Relaxed point defects in HgTeGa4Sb4 (Imm2)

Each is one defect in a periodic cell, named by the atoms that it adds and removes. Nearby atoms may have rearranged, and its site needn't be the most stable one. Unless it was free, the lattice is the bulk crystal's, which may come from another functional.

One interstitial Sb atom (Ga20Hg5Sb21Te5, charge +2, atomic moments summing to 0.6 μB), loosely relaxed in r2SCAN+rVV10:
51
Lattice="-8.6827 0 6.2088 2.1707 10.9617 3.1044 -4.3414 0 -12.4176" pbc="T T T"
Te -6.566 0.162 -10.594
Ga -6.545 2.41 -9.221
Sb -2.115 8.976 -8.038
Sb -8.705 2.403 -7.759
Sb -4.369 2.374 -7.766
Sb -4.36 6.584 -7.819
Hg -4.369 0.024 -6.399
Hg -8.572 0.058 -6.423
Ga -8.65 4.495 -6.21
Ga -4.323 4.477 -6.201
Ga -4.396 8.72 -6.115
Sb -10.864 4.205 -4.791
Sb -6.504 4.332 -4.705
Sb -2.163 4.379 -4.728
Sb -2.116 8.621 -4.673
Sb -6.52 8.618 -4.603
Te -2.179 0.003 -4.489
Ga -10.914 2.219 -3.054
Ga -6.511 2.255 -3.066
Ga -2.249 2.284 -3.149
Ga -10.826 6.23 -3.139
Ga -6.465 6.434 -3.13
Ga -2.154 6.476 -3.127
Sb -8.705 2.282 -1.618
Sb -4.35 2.365 -1.581
Sb -8.618 6.49 -1.59
Sb -4.315 6.62 -1.621
Sb 0.015 6.63 -1.612
Te -8.564 10.849 -1.305
Te -4.328 10.95 -1.346
Hg -4.333 0.051 -0.15
Hg -8.682 0.009 -0.138
Ga -4.327 4.499 -0.06
Ga -8.676 4.364 -0.027
Ga -0.032 4.511 -0.011
Ga -4.265 8.668 0.025
Ga -0.019 8.709 0.022
Ga -8.472 8.525 0.178
Sb -6.494 4.365 1.451
Sb -2.195 4.403 1.486
Sb -6.336 8.598 1.642
Sb -2.137 8.675 1.553
Te -6.499 0.022 1.757
Ga -2.177 6.522 3.047
Ga -6.451 2.309 3.088
Ga -6.488 6.431 3.102
Sb -8.706 2.543 4.443
Sb -4.325 6.587 4.607
Hg -8.767 0.162 5.579
Ga -4.211 8.696 6.182
Sb -6.446 8.429 7.614

One interstitial Sb atom (Ga20Hg5Sb21Te5, charge -2, atomic moments summing to 0.5 μB), loosely relaxed in r2SCAN+rVV10:
51
Lattice="-8.6827 0 6.2088 2.1707 10.9617 3.1044 -4.3414 0 -12.4176" pbc="T T T"
Te -6.357 0.103 -10.71
Ga -6.483 2.312 -9.233
Sb -4.293 2.461 -7.796
Sb -4.384 6.631 -7.777
Sb -8.652 2.375 -7.716
Hg -4.227 0.034 -6.545
Hg -8.611 0.038 -6.261
Ga -8.665 4.541 -6.216
Ga -4.257 8.783 -6.245
Ga -4.485 4.537 -6.122
Sb -2.073 8.588 -4.759
Sb -10.835 4.417 -4.72
Sb -6.333 8.695 -4.656
Sb -2.301 4.329 -4.648
Sb -6.608 4.364 -4.602
Te -2.185 0.079 -4.453
Te -6.359 0.044 -4.43
Ga -10.859 2.223 -3.248
Ga -2.097 6.503 -3.159
Ga -6.55 2.285 -2.968
Ga -2.218 2.299 -2.977
Ga -6.529 6.508 -3.044
Sb -8.977 7.651 -2.55
Ga -10.761 5.732 -2.425
Sb 0.064 6.604 -1.662
Sb -8.793 2.15 -1.609
Sb -4.234 6.627 -1.611
Sb -4.376 2.388 -1.468
Te -8.67 10.891 -1.332
Ga -9.698 4.393 -0.698
Sb -7.532 5.749 -0.49
Hg -4.226 0.003 -0.141
Ga 0.009 8.718 -0.064
Ga 0.068 4.51 -0.03
Ga -8.54 8.345 0.045
Ga -4.289 8.704 0.046
Ga -4.226 4.533 0.067
Sb -2.063 4.384 1.522
Sb -2.12 8.643 1.52
Sb -6.421 8.652 1.608
Sb -6.313 4.386 1.696
Te -6.383 0.063 1.82
Ga -2.139 6.511 3.072
Hg -6.398 10.917 3.107
Ga -6.338 6.533 3.187
Ga -6.505 2.28 3.256
Sb -8.694 2.331 4.697
Sb -4.215 6.709 4.688
Ga -4.25 8.772 6.365
Sb -6.537 8.427 7.65
Hg -6.356 10.805 8.968

One interstitial Hg atom (Ga20Hg6Sb20Te5, charge +2), loosely relaxed in r2SCAN+rVV10:
51
Lattice="-8.6827 0 6.2088 2.1707 10.9617 3.1044 -4.3414 0 -12.4176" pbc="T T T"
Ga -6.464 2.298 -9.332
Sb -8.69 2.57 -7.916
Sb -4.322 6.544 -7.814
Sb -4.41 2.425 -7.703
Te -4.253 10.94 -7.541
Ga -4.314 8.615 -6.215
Ga -8.67 4.509 -6.123
Ga -4.357 4.514 -6.134
Sb -6.536 8.374 -4.79
Sb -10.875 4.304 -4.702
Sb -2.187 4.326 -4.686
Sb -6.513 4.347 -4.621
Sb -2.241 8.483 -4.608
Hg -6.503 10.959 -4.236
Hg -2.003 10.93 -3.524
Ga -2.193 2.25 -3.069
Ga -10.861 6.419 -3.131
Ga -10.923 2.332 -2.956
Ga -6.506 6.435 -2.994
Ga -2.187 6.383 -3.043
Ga -6.459 2.32 -2.91
Sb -8.725 6.578 -1.599
Sb 0.003 6.581 -1.616
Sb -8.71 2.281 -1.523
Sb -4.284 2.362 -1.474
Sb -4.331 6.594 -1.53
Hg -6.512 10.947 -1.362
Te -0.05 10.926 -1.327
Te -9.12 10.917 -1.181
Te -3.895 10.943 -1.148
Ga -8.732 4.452 -0.041
Ga -4.324 4.479 0.038
Ga 0.016 4.482 -0.033
Ga -0.032 8.624 0.032
Ga -8.749 8.536 0.152
Ga -4.277 8.587 0.196
Sb -6.561 4.345 1.435
Sb -2.136 4.377 1.484
Sb -6.527 8.604 1.585
Sb -2.112 8.566 1.645
Hg -6.52 10.921 3.038
Hg -2.095 10.95 2.966
Ga -6.561 2.297 3.073
Ga -6.53 6.413 3.062
Ga -2.149 6.416 3.14
Sb -8.694 2.393 4.594
Sb -4.364 6.539 4.576
Te -4.3 10.942 4.866
Ga -4.392 8.611 6.175
Sb -6.534 8.512 7.691
Hg -6.614 10.931 8.846

One interstitial Hg atom (Ga20Hg6Sb20Te5, charge +1, atomic moments summing to 0.6 μB), relaxed in r2SCAN+rVV10:
51
Lattice="-8.6827 0 6.2088 2.1707 10.9617 3.1044 -4.3414 0 -12.4176" pbc="T T T"
Ga -6.489 2.269 -9.325
Sb -8.695 2.519 -7.882
Sb -4.323 6.557 -7.797
Sb -4.408 2.418 -7.734
Te -4.371 10.936 -7.557
Ga -8.691 4.507 -6.153
Ga -4.367 4.497 -6.154
Ga -4.331 8.639 -6.203
Sb -6.536 8.431 -4.754
Sb -10.888 4.313 -4.708
Sb -2.184 4.304 -4.715
Sb -6.526 4.335 -4.648
Sb -2.224 8.487 -4.646
Hg -8.557 0.054 -4.202
Hg -6.536 10.959 -3.943
Hg -2.096 10.928 -3.533
Ga -2.169 2.236 -3.082
Ga -10.866 6.431 -3.136
Ga -2.195 6.382 -3.086
Ga -10.94 2.279 -3.018
Ga -6.523 6.428 -3.034
Ga -6.409 2.316 -2.931
Sb -8.7 2.262 -1.6
Sb -8.723 6.568 -1.605
Sb -4.341 6.589 -1.567
Sb -0.011 6.58 -1.634
Sb -4.248 2.392 -1.468
Te -0.002 10.926 -1.371
Te -9.198 10.915 -1.214
Te -3.604 10.934 -0.996
Ga -8.719 4.417 -0.07
Ga -4.318 4.501 0.043
Ga -0.001 4.477 -0.04
Ga -0.023 8.634 0.013
Ga -8.747 8.587 0.086
Ga -4.261 8.587 0.156
Sb -6.559 4.332 1.441
Sb -2.146 4.371 1.507
Sb -6.525 8.616 1.527
Sb -2.105 8.53 1.631
Hg 1.99 10.925 2.691
Hg -2.167 10.942 2.905
Ga -6.536 6.441 3.037
Hg -6.515 10.924 3.004
Ga -6.548 2.28 3.09
Ga -2.14 6.412 3.159
Sb -8.69 2.374 4.599
Sb -4.369 6.562 4.578
Te -4.322 10.948 4.854
Ga -4.375 8.639 6.19
Sb -6.536 8.527 7.687

One interstitial Ga atom (Ga21Hg5Sb20Te5, charge +3), relaxed in r2SCAN+rVV10:
51
Lattice="-8.6827 0 6.2088 2.1707 10.9617 3.1044 -4.3414 0 -12.4176" pbc="T T T"
Ga -6.629 2.403 -9.253
Sb -4.36 6.558 -7.858
Sb -8.772 2.42 -7.757
Sb -4.38 2.478 -7.815
Te -4.228 10.948 -7.429
Hg -8.454 0.012 -6.588
Hg -4.3 0.034 -6.29
Ga -8.681 4.542 -6.228
Ga -4.337 4.562 -6.122
Ga -4.464 8.536 -6.135
Ga -2.041 10.944 -5.951
Sb -10.872 4.41 -4.758
Sb -6.544 4.347 -4.703
Sb -2.147 4.369 -4.708
Sb -2.217 8.503 -4.677
Sb -6.619 8.559 -4.647
Te -6.509 0 -4.485
Te -2.108 0.01 -4.504
Ga -6.536 2.273 -3.073
Ga -2.214 2.274 -3.089
Ga -10.801 2.402 -3.079
Ga -6.502 6.441 -3.108
Ga -10.861 6.493 -3.137
Ga -2.143 6.387 -2.995
Sb -4.363 2.402 -1.59
Sb -8.691 6.532 -1.642
Sb -4.356 6.615 -1.594
Sb 0.043 6.619 -1.598
Sb -8.68 2.301 -1.54
Te -8.61 10.94 -1.343
Hg -4.422 0.021 -0.329
Ga -8.675 4.446 -0.037
Ga -4.366 4.499 -0.018
Ga -0.023 4.491 -0.036
Ga -8.643 8.523 0.045
Ga -4.359 8.679 0.033
Ga -0.047 8.69 0.015
Sb -6.53 4.354 1.479
Sb -2.198 4.397 1.461
Sb -2.184 8.591 1.532
Sb -6.504 8.641 1.564
Te -6.377 0.009 1.793
Ga -6.506 6.466 3.05
Hg -6.353 10.951 2.998
Ga -6.562 2.303 3.131
Ga -2.197 6.469 3.084
Sb -8.732 2.397 4.605
Sb -4.356 6.62 4.575
Hg -8.547 0.018 5.864
Ga -4.397 8.663 6.223
Sb -6.564 8.6 7.711

One interstitial Ga atom (Ga21Hg5Sb20Te5, charge +1), relaxed in r2SCAN+rVV10:
51
Lattice="-8.6827 0 6.2088 2.1707 10.9617 3.1044 -4.3414 0 -12.4176" pbc="T T T"
Ga -6.564 2.281 -9.328
Sb -4.365 6.593 -7.855
Sb -4.407 2.348 -7.815
Sb -8.71 2.385 -7.801
Te -4.317 10.958 -7.586
Hg -8.722 0 -6.507
Hg -4.705 0.021 -6.267
Ga -8.687 4.495 -6.25
Ga -4.35 4.477 -6.264
Ga -4.387 8.661 -6.221
Sb -10.883 4.391 -4.764
Sb -6.526 4.361 -4.742
Sb -2.211 4.369 -4.725
Sb -6.543 8.582 -4.702
Sb -2.23 8.638 -4.7
Ga -10.882 6.492 -3.164
Ga -10.887 2.308 -3.131
Ga -6.519 2.313 -3.074
Ga -2.204 2.281 -3.103
Ga -6.514 6.464 -3.142
Ga -2.183 6.494 -3.146
Sb -8.708 6.549 -1.654
Sb -8.691 2.345 -1.584
Sb -4.359 2.338 -1.593
Sb -4.36 6.595 -1.632
Sb -0.022 6.597 -1.635
Ga -10.862 0 -1.366
Te -8.702 10.953 -1.43
Te -0.012 10.96 -1.381
Te -4.537 10.953 -1.269
Hg -8.302 0.006 -0.086
Ga -4.349 4.466 -0.064
Ga -0.031 4.468 -0.063
Ga -8.724 4.464 -0.021
Ga -8.71 8.624 -0.033
Ga -4.346 8.624 0.041
Ga -0.027 8.665 0
Sb -6.533 4.367 1.449
Sb -2.198 4.357 1.456
Sb -6.525 8.615 1.526
Sb -2.184 8.612 1.516
Hg -2.095 10.956 2.891
Ga -2.184 6.467 3.045
Ga -6.536 2.332 3.14
Ga -6.54 6.467 3.063
Sb -8.721 2.356 4.596
Sb -4.36 6.595 4.554
Te -4.17 10.958 4.956
Hg -8.702 0.011 5.971
Ga -4.372 8.611 6.242
Sb -6.552 8.623 7.706

One interstitial Ga atom (Ga21Hg5Sb20Te5, charge +2, atomic moments summing to 0.6 μB), loosely relaxed in r2SCAN+rVV10:
51
Lattice="-8.6827 0 6.2088 2.1707 10.9617 3.1044 -4.3414 0 -12.4176" pbc="T T T"
Te -6.557 0.003 -10.66
Ga -6.585 2.371 -9.276
Sb -4.349 6.576 -7.854
Sb -8.732 2.406 -7.774
Sb -4.357 2.418 -7.783
Hg -8.481 0.007 -6.557
Hg -4.303 0.029 -6.24
Ga -8.688 4.517 -6.229
Ga -4.345 4.552 -6.161
Ga -4.411 8.588 -6.164
Ga -2.121 10.949 -6.06
Sb -2.16 4.345 -4.716
Sb -10.872 4.394 -4.742
Sb -6.543 4.353 -4.712
Sb -6.567 8.568 -4.669
Sb -2.189 8.565 -4.642
Te -6.529 0.002 -4.447
Ga -6.523 2.286 -3.07
Ga -2.19 2.266 -3.069
Ga -10.795 2.361 -3.07
Ga -10.852 6.487 -3.136
Ga -6.511 6.452 -3.113
Ga -2.161 6.39 -3.045
Sb -4.357 2.396 -1.591
Sb -8.692 6.564 -1.624
Sb -4.356 6.602 -1.606
Sb 0.022 6.615 -1.607
Sb -8.665 2.329 -1.543
Te -8.555 10.955 -1.381
Te 0.074 10.959 -1.346
Hg -4.467 0.015 -0.318
Ga -8.673 4.464 -0.029
Ga -4.361 4.492 -0.014
Ga -0.014 4.489 -0.035
Ga -4.345 8.662 0.026
Ga -0.02 8.672 0.037
Ga -8.634 8.581 0.056
Sb -6.527 4.358 1.492
Sb -2.189 4.399 1.47
Sb -2.185 8.591 1.521
Sb -6.488 8.624 1.56
Te -6.445 0.009 1.783
Hg -6.413 10.955 2.963
Ga -6.538 2.295 3.137
Ga -6.507 6.467 3.07
Ga -2.193 6.479 3.091
Sb -8.707 2.381 4.621
Sb -4.356 6.614 4.593
Hg -8.596 0.017 5.946
Ga -4.372 8.668 6.235
Sb -6.535 8.61 7.734

Te in place of one Ga atom (Ga19Hg5Sb20Te6, charge +1), relaxed in r2SCAN+rVV10:
50
Lattice="-8.6827 0 6.2088 2.1707 10.9617 3.1044 -4.3414 0 -12.4176" pbc="T T T"
Ga -6.545 2.289 -9.279
Sb -8.692 2.313 -7.769
Sb -4.377 2.419 -7.827
Sb -4.341 6.621 -7.817
Te -4.327 10.956 -7.527
Hg -4.373 0.119 -6.402
Ga -8.679 4.439 -6.237
Ga -4.349 4.502 -6.249
Ga -4.332 8.666 -6.144
Te -2.157 0.488 -4.667
Sb -10.829 4.292 -4.688
Sb -6.512 4.372 -4.736
Sb -2.184 4.528 -4.745
Sb -6.513 8.63 -4.665
Sb -2.163 8.728 -4.646
Hg -6.471 10.955 -3.229
Ga -6.509 2.293 -3.111
Ga -2.169 2.521 -3.081
Ga -10.84 6.362 -3.069
Ga -6.514 6.483 -3.144
Ga -2.197 6.59 -3.139
Ga -10.856 2.234 -3.042
Sb -0.006 6.225 -1.666
Sb -8.66 2.363 -1.613
Sb -4.345 2.374 -1.618
Sb -8.66 6.601 -1.591
Sb -4.358 6.606 -1.612
Te -8.681 10.946 -1.358
Te -4.315 10.946 -1.33
Hg -8.642 0.043 -0.212
Hg -4.261 0.086 -0.152
Te -0.005 8.644 -0.087
Ga -8.68 4.463 -0.037
Ga -4.376 4.465 -0.049
Ga -8.698 8.679 0.037
Ga -4.394 8.655 0.038
Ga 0.018 4.25 0.067
Sb -6.528 4.329 1.49
Sb -2.217 4.325 1.469
Sb -6.552 8.626 1.57
Sb -2.333 8.594 1.701
Ga -6.495 2.244 3.136
Ga -2.159 6.386 3.108
Ga -6.492 6.45 3.059
Sb -8.687 2.263 4.597
Sb -4.347 6.561 4.597
Te -4.327 10.946 4.826
Ga -4.284 8.658 6.186
Sb -6.374 8.524 7.842
Hg -6.55 10.935 9.171

Hg in place of one Sb atom (Ga20Hg6Sb19Te5, charge +1, atomic moments summing to 1.1 μB), relaxed in r2SCAN+rVV10:
50
Lattice="-8.6827 0 6.2088 2.1707 10.9617 3.1044 -4.3414 0 -12.4176" pbc="T T T"
Te -6.516 0.012 -10.668
Ga -6.517 2.323 -9.294
Hg -4.357 6.565 -7.85
Sb -8.69 2.356 -7.8
Sb -4.325 2.379 -7.838
Hg -8.634 0.03 -6.395
Hg -4.326 0.049 -6.401
Ga -8.693 4.502 -6.233
Ga -4.322 4.492 -6.219
Ga -4.35 8.717 -6.166
Sb -6.521 4.348 -4.725
Sb -10.882 4.392 -4.738
Sb -2.145 4.362 -4.714
Sb -6.524 8.609 -4.704
Sb -2.152 8.624 -4.727
Te -10.819 0.01 -4.501
Te -6.485 0.006 -4.484
Te -2.167 0.002 -4.478
Ga -6.509 6.478 -3.154
Ga -2.171 6.501 -3.163
Ga -10.831 2.306 -3.118
Ga -6.514 2.281 -3.066
Ga -2.165 2.28 -3.073
Ga -10.861 6.52 -3.11
Sb -8.688 2.341 -1.588
Sb -4.333 2.351 -1.576
Sb -8.667 6.611 -1.616
Sb -4.332 6.612 -1.63
Sb -0.002 6.629 -1.639
Hg -8.655 0.019 -0.148
Ga -8.679 4.477 -0.054
Ga -0.028 4.505 -0.052
Ga -4.35 4.493 -0.045
Ga -8.653 8.703 0.007
Ga -4.36 8.682 0.005
Ga -0.007 8.684 0.025
Sb -6.517 4.371 1.476
Sb -2.176 4.413 1.495
Sb -2.187 8.622 1.507
Sb -6.505 8.652 1.528
Te -6.487 0.027 1.744
Hg -2.147 10.954 2.905
Ga -6.534 6.499 3.036
Ga -6.524 2.299 3.134
Ga -2.194 6.54 3.096
Sb -8.686 2.348 4.642
Sb -4.366 6.618 4.591
Hg -8.687 0.015 6.057
Ga -4.371 8.704 6.23
Sb -6.531 8.64 7.749

Ga in place of one Te atom (Ga21Hg5Sb20Te4, charge -3), relaxed in r2SCAN+rVV10:
50
Lattice="-8.6827 0 6.2088 2.1707 10.9617 3.1044 -4.3414 0 -12.4176" pbc="T T T"
Ga -6.507 0.015 -10.517
Ga -6.533 2.126 -9.413
Sb -8.683 2.394 -7.838
Sb -4.4 2.376 -7.814
Sb -4.37 6.632 -7.818
Hg -8.67 0.018 -6.469
Ga -8.738 4.489 -6.277
Ga -4.32 4.481 -6.265
Ga -4.351 8.841 -6.333
Sb -6.551 4.372 -4.777
Sb -2.174 4.347 -4.696
Sb -10.885 4.377 -4.709
Sb -6.492 8.605 -4.737
Sb -2.216 8.589 -4.734
Te -10.77 0.015 -4.456
Hg -2.105 10.956 -3.361
Ga -10.899 6.537 -3.169
Ga -6.546 6.49 -3.176
Ga -10.876 2.276 -3.059
Ga -6.5 2.294 -3.123
Ga -2.124 6.502 -3.144
Ga -2.176 2.273 -3.026
Sb -4.352 6.574 -1.674
Sb -4.386 2.226 -1.57
Sb -8.681 2.35 -1.604
Sb -8.713 6.611 -1.63
Sb 0.02 6.589 -1.592
Te -4.313 10.96 -1.399
Te 0.003 10.953 -1.358
Hg -8.644 0.012 -0.159
Ga -4.318 4.423 -0.109
Ga -0.013 4.401 -0.07
Ga -8.687 4.475 -0.043
Ga -4.318 8.648 -0.018
Ga -8.684 8.693 0.033
Ga 0.01 8.659 0.075
Sb -6.502 4.362 1.449
Sb -2.182 4.331 1.475
Sb -6.498 8.631 1.504
Sb -2.202 8.727 1.532
Ga -2.142 6.511 2.972
Ga -6.543 2.28 3.121
Ga -6.506 6.486 3.051
Hg -1.757 10.957 3.228
Hg 1.83 10.957 3.296
Sb -4.32 6.614 4.538
Sb -8.666 2.224 4.661
Te -4.328 10.958 4.834
Ga -4.364 8.66 6.234
Sb -6.492 8.73 7.771

Ga in place of one Te atom (Ga21Hg5Sb20Te4, charge -2, atomic moments summing to 0.6 μB), relaxed in r2SCAN+rVV10:
50
Lattice="-8.6827 0 6.2088 2.1707 10.9617 3.1044 -4.3414 0 -12.4176" pbc="T T T"
Ga -6.519 0.015 -10.459
Ga -6.528 2.144 -9.373
Sb -8.669 2.395 -7.789
Sb -4.393 2.375 -7.789
Sb -4.373 6.636 -7.794
Hg -8.795 0.02 -6.408
Hg -4.287 0.006 -6.417
Ga -4.34 8.827 -6.29
Ga -8.723 4.501 -6.239
Ga -4.336 4.485 -6.248
Sb -10.882 4.371 -4.69
Sb -6.537 4.378 -4.729
Sb -2.174 4.363 -4.719
Sb -6.482 8.614 -4.694
Sb -2.212 8.603 -4.694
Te -10.985 0.013 -4.48
Ga -10.882 2.263 -3.051
Ga -6.503 2.273 -3.103
Ga -2.159 2.298 -3.062
Ga -10.897 6.52 -3.137
Ga -6.531 6.496 -3.134
Ga -2.147 6.491 -3.136
Sb -8.677 2.326 -1.592
Sb -4.351 2.271 -1.583
Sb -8.706 6.62 -1.611
Sb -4.342 6.582 -1.628
Sb 0.015 6.566 -1.621
Te -4.368 10.959 -1.396
Te 0.04 10.954 -1.358
Hg -8.559 0.013 -0.106
Ga -4.313 4.432 -0.07
Ga -0.006 4.409 -0.053
Ga -8.685 4.47 -0.052
Ga 0.019 8.63 0.03
Ga -8.7 8.704 0.049
Ga -4.328 8.672 0.008
Sb -6.508 4.349 1.458
Sb -2.174 4.329 1.5
Sb -6.501 8.653 1.522
Sb -2.168 8.682 1.517
Te -6.329 -0.001 1.725
Ga -6.502 6.482 3.042
Ga -2.142 6.5 3.009
Ga -6.5 2.268 3.134
Hg 1.671 10.933 3.104
Hg -1.632 10.953 3.055
Sb -8.664 2.252 4.642
Sb -4.325 6.615 4.556
Ga -4.323 8.676 6.239
Sb -6.497 8.675 7.739

Ga in place of one Hg atom (Ga41Hg9Sb40Te10, charge +1), relaxed in r2SCAN+rVV10:
100
Lattice="2.1707 -10.9617 9.3132 8.6827 0 -12.4176 6.512 10.9617 9.3132" pbc="T T T"
Sb 8.682 -2.21 -7.705
Sb 8.688 2.224 -7.702
Ga 8.679 -4.433 -6.235
Ga 8.687 0.008 -6.202
Sb 10.853 -4.379 -4.721
Sb 10.863 4.392 -4.712
Te 6.569 -0.001 -4.536
Te 10.799 0.006 -4.534
Ga 10.854 -6.498 -3.129
Ga 6.54 -2.315 -3.083
Ga 10.831 -2.308 -3.086
Ga 6.542 2.315 -3.089
Ga 10.834 2.321 -3.084
Ga 10.867 6.519 -3.117
Sb 8.701 -6.624 -1.587
Sb 4.355 -2.318 -1.597
Sb 8.687 -2.336 -1.566
Sb 13.009 -2.318 -1.591
Sb 4.357 2.32 -1.6
Sb 8.686 2.334 -1.566
Sb 13.013 2.323 -1.589
Sb 13.043 6.624 -1.583
Hg 4.362 0.003 -0.155
Ga 13.018 -4.466 -0.054
Hg 8.692 0 -0.137
Hg 13.028 0.003 -0.141
Ga 8.685 -4.481 -0.032
Ga 4.34 -4.444 -0.032
Ga 8.682 4.481 -0.03
Ga 13.01 4.471 -0.045
Ga 8.68 -8.71 0.063
Ga 13.019 8.72 0.06
Sb 6.498 -8.607 1.529
Sb 10.857 -4.396 1.486
Sb 6.513 -4.348 1.488
Sb 10.851 4.349 1.489
Sb 6.512 4.364 1.488
Sb 15.187 4.404 1.475
Sb 10.845 8.606 1.532
Te 2.177 0.004 1.742
Te 6.514 0.005 1.764
Te 10.859 -0.022 1.766
Te 15.202 0.029 1.756
Ga 6.503 -6.471 3.07
Ga 10.858 -6.515 3.09
Ga 6.524 -2.28 3.14
Ga 10.858 -2.314 3.145
Ga 15.196 -2.264 3.131
Ga 6.523 2.298 3.136
Ga 10.852 2.278 3.142
Ga 15.195 2.325 3.135
Ga 6.508 6.495 3.067
Ga 10.852 6.474 3.077
Ga 2.178 -2.24 3.167
Ga 2.178 2.254 3.16
Sb 4.334 -6.596 4.588
Sb 8.677 -6.581 4.588
Sb 4.355 -2.349 4.638
Sb 8.687 -2.339 4.641
Sb 13.031 -2.332 4.632
Sb 8.685 2.337 4.642
Sb 13.024 2.343 4.635
Sb 4.352 2.36 4.636
Sb 8.679 6.601 4.593
Sb 13.027 6.573 4.603
Hg 4.39 0.007 6.005
Hg 13.011 0.005 6.043
Hg 8.68 -0.001 6.057
Ga 4.346 -8.67 6.234
Ga 4.349 -4.481 6.18
Ga 8.682 -4.468 6.187
Ga 4.344 4.501 6.172
Ga 8.681 4.48 6.176
Ga 13.029 4.455 6.206
Ga 8.684 8.674 6.242
Sb 2.174 -8.62 7.731
Sb 6.51 -4.372 7.714
Sb 10.856 -4.357 7.702
Sb 6.51 4.377 7.701
Sb 10.843 4.377 7.71
Sb 6.512 8.628 7.732
Te 6.492 0.001 7.971
Te 10.849 0.004 7.97
Te 15.187 0.004 7.952
Ga 6.512 -6.513 9.283
Ga 6.509 -2.287 9.349
Ga 10.845 -2.283 9.346
Ga 6.508 2.299 9.342
Ga 10.84 2.296 9.344
Ga 6.512 6.504 9.283
Sb 4.331 -6.623 10.82
Sb 8.678 -2.33 10.844
Sb 8.673 2.347 10.846
Sb 8.672 6.64 10.821
Hg 12.985 0.001 12.211
Hg 8.691 0.008 12.26
Ga 8.679 4.494 12.375
Sb 6.503 -4.337 13.895
Te 10.874 -0.001 14.175
Hg 8.683 0.005 18.455

Te in place of one Sb atom (Ga40Hg10Sb39Te11, charge +1), relaxed in r2SCAN+rVV10:
100
Lattice="2.1707 -10.9617 9.3132 8.6827 0 -12.4176 6.512 10.9617 9.3132" pbc="T T T"
Sb 8.682 -2.367 -7.851
Te 8.686 2.284 -7.763
Ga 8.683 -4.467 -6.247
Hg 8.691 -0.214 -6.218
Sb 10.855 -4.353 -4.727
Sb 10.861 4.345 -4.725
Te 6.484 0.019 -4.443
Te 10.887 0.022 -4.441
Ga 10.848 -6.492 -3.163
Ga 6.512 -2.286 -3.069
Ga 10.851 -2.287 -3.069
Ga 10.842 6.484 -3.145
Ga 6.52 2.297 -3.047
Ga 10.85 2.302 -3.045
Sb 8.693 -6.592 -1.617
Sb 4.341 -2.334 -1.574
Sb 8.683 -2.334 -1.577
Sb 13.027 -2.337 -1.583
Sb 4.338 2.33 -1.568
Sb 8.684 2.332 -1.553
Sb 13.033 2.328 -1.569
Sb 13.016 6.59 -1.623
Hg 4.351 -0.003 -0.15
Hg 8.687 -0.009 -0.143
Hg 13.03 -0.009 -0.15
Ga 8.619 -8.683 -0.004
Ga 4.342 -4.473 -0.042
Ga 8.671 -4.466 -0.032
Ga 13.035 -4.465 -0.035
Ga 8.682 4.475 -0.022
Ga 13.019 4.47 -0.032
Ga 12.989 8.667 0.022
Sb 6.505 -4.352 1.49
Sb 10.854 -4.363 1.475
Sb 10.852 4.35 1.495
Sb 6.509 4.361 1.496
Sb 15.193 4.362 1.487
Sb 10.844 8.605 1.536
Sb 6.511 -8.634 1.564
Te 2.149 -0.002 1.759
Te 6.505 -0.004 1.763
Te 10.856 -0.022 1.76
Te 15.198 -0.007 1.757
Ga 6.5 -6.471 3.071
Ga 10.849 -6.444 3.103
Ga 2.203 -2.291 3.126
Ga 6.518 -2.282 3.146
Ga 15.197 -2.285 3.143
Ga 2.238 2.281 3.096
Ga 6.506 2.285 3.132
Ga 10.846 2.273 3.138
Ga 15.192 2.281 3.131
Ga 6.516 6.491 3.07
Ga 10.852 6.476 3.08
Ga 10.858 -2.297 3.155
Sb 4.335 -6.608 4.592
Sb 8.668 -6.618 4.592
Sb 4.351 -2.354 4.637
Sb 8.685 -2.345 4.64
Sb 13.033 -2.341 4.641
Sb 8.674 2.328 4.637
Sb 13.023 2.326 4.633
Sb 8.682 6.6 4.599
Sb 13.029 6.599 4.599
Sb 4.345 2.328 4.663
Hg 4.369 -0.027 6.05
Hg 8.687 -0.007 6.056
Hg 13.022 -0.002 6.06
Ga 4.349 -8.682 6.235
Ga 4.35 -4.487 6.175
Ga 8.693 -4.48 6.173
Ga 4.349 4.488 6.175
Ga 8.682 4.471 6.172
Ga 13.018 4.461 6.174
Ga 8.684 8.672 6.247
Sb 2.173 -8.63 7.724
Sb 6.518 -4.373 7.699
Sb 10.854 -4.368 7.703
Sb 6.515 4.355 7.7
Sb 10.853 4.352 7.702
Sb 6.514 8.613 7.736
Te 6.518 -0.01 7.971
Te 10.859 -0.013 7.971
Te 15.218 -0.004 7.968
Ga 6.515 -6.496 9.286
Ga 6.52 -2.296 9.346
Ga 6.521 2.281 9.346
Ga 10.863 2.275 9.344
Ga 6.509 6.487 9.278
Ga 10.848 -2.294 9.352
Sb 4.322 -6.591 10.799
Sb 8.683 -2.341 10.846
Sb 8.692 2.328 10.847
Sb 8.684 6.597 10.796
Hg 8.688 -0.008 12.266
Hg 13.004 -0.03 12.264
Ga 8.679 4.472 12.379
Sb 6.517 -4.355 13.907
Te 10.851 -0.01 14.18
Hg 8.686 -0.006 18.441
